Relaxed crystal structures

Mg7Pd (Im-3m), relaxed in r2SCAN:
{"group": "Im-3m", "cell": {"a": 6.839}, "sites": [["Pd", "2a", 0, 0, 0], ["Mg", "6b", 0, 0.5, 0.5], ["Mg", "8c", 0.25, 0.25, 0.25]]}

Mg7Pd (C2/m), relaxed in r2SCAN:
{"group": "C2/m", "cell": {"a": 5.97, "b": 9.628, "c": 5.765, "beta": 100.87}, "sites": [["Pd", "2a", 0, 0, 0], ["Mg", "2b", 0, 0.5, 0], ["Mg", "4i", 0.2461, 0, 0.4507], ["Mg", "8j", 0.8874, 0.2282, 0.2388]]}

Mg7Pd (C2/m), relaxed in r2SCAN:
{"group": "C2/m", "cell": {"a": 5.959, "b": 9.712, "c": 5.929, "beta": 110}, "sites": [["Pd", "2a", 0, 0, 0], ["Mg", "2b", 0, 0.5, 0], ["Mg", "2c", 0, 0, 0.5], ["Mg", "2d", 0, 0.5, 0.5], ["Mg", "8j", 0.2243, 0.2329, 0.2388]]}

Mg7Au (Im-3m), relaxed in r2SCAN:
{"group": "Im-3m", "cell": {"a": 6.889}, "sites": [["Au", "2a", 0, 0, 0], ["Mg", "6b", 0, 0.5, 0.5], ["Mg", "8c", 0.25, 0.25, 0.25]]}

Mg7Ag (Im-3m), relaxed in r2SCAN:
{"group": "Im-3m", "cell": {"a": 6.957}, "sites": [["Ag", "2a", 0, 0, 0], ["Mg", "6b", 0, 0.5, 0.5], ["Mg", "8c", 0.25, 0.25, 0.25]]}

Mg7Ag (Im-3m), relaxed in PBE:
{"group": "Im-3m", "cell": {"a": 7.014}, "sites": [["Ag", "2a", 0, 0, 0], ["Mg", "6b", 0, 0.5, 0.5], ["Mg", "8c", 0.25, 0.25, 0.25]]}

Mg7Zn (Im-3m), relaxed in r2SCAN:
{"group": "Im-3m", "cell": {"a": 6.963}, "sites": [["Zn", "2a", 0, 0, 0], ["Mg", "6b", 0, 0.5, 0.5], ["Mg", "8c", 0.25, 0.25, 0.25]]}

Mg7Ag (C2/m), relaxed in r2SCAN:
{"group": "C2/m", "cell": {"a": 6.051, "b": 10.061, "c": 6.039, "beta": 112.92}, "sites": [["Ag", "2a", 0, 0, 0], ["Mg", "2b", 0, 0.5, 0], ["Mg", "2c", 0, 0, 0.5], ["Mg", "2d", 0, 0.5, 0.5], ["Mg", "8j", 0.2323, 0.2382, 0.2442]]}

Mg7Mn (Im-3m), relaxed in r2SCAN:
{"group": "Im-3m", "cell": {"a": 6.978}, "sites": [["Mn", "2a", 0, 0, 0], ["Mg", "6b", 0, 0.5, 0.5], ["Mg", "8c", 0.25, 0.25, 0.25]]}

Mg7Pd (P21/m), relaxed in r2SCAN:
{"group": "P2_1/m", "cell": {"a": 5.94, "b": 9.586, "c": 5.788, "beta": 101.51}, "sites": [["Pd", "2e", 0.1402, 0.25, 0.7618], ["Mg", "2a", 0, 0, 0], ["Mg", "2b", 0.5, 0, 0], ["Mg", "2e", 0.6512, 0.25, 0.7462], ["Mg", "2e", 0.3671, 0.25, 0.2158], ["Mg", "2e", 0.8852, 0.25, 0.2922], ["Mg", "4f", 0.2501, 0.4774, 0.5179]]}

Mg7Au (C2/m), relaxed in r2SCAN:
{"group": "C2/m", "cell": {"a": 6.032, "b": 9.645, "c": 5.936, "beta": 103.09}, "sites": [["Au", "2a", 0, 0, 0], ["Mg", "2b", 0, 0.5, 0], ["Mg", "4i", 0.2481, 0, 0.457], ["Mg", "8j", 0.8944, 0.2296, 0.24]]}

Mg7Zn (C2/m), relaxed in r2SCAN:
{"group": "C2/m", "cell": {"a": 6.092, "b": 9.696, "c": 6.037, "beta": 107.12}, "sites": [["Zn", "2a", 0, 0, 0], ["Mg", "2b", 0, 0.5, 0], ["Mg", "2c", 0, 0, 0.5], ["Mg", "2d", 0, 0.5, 0.5], ["Mg", "8j", 0.2182, 0.2384, 0.2404]]}

Mg7Rh (Im-3m), relaxed in r2SCAN:
{"group": "Im-3m", "cell": {"a": 6.774}, "sites": [["Rh", "2a", 0, 0, 0], ["Mg", "6b", 0, 0.5, 0.5], ["Mg", "8c", 0.25, 0.25, 0.25]]}
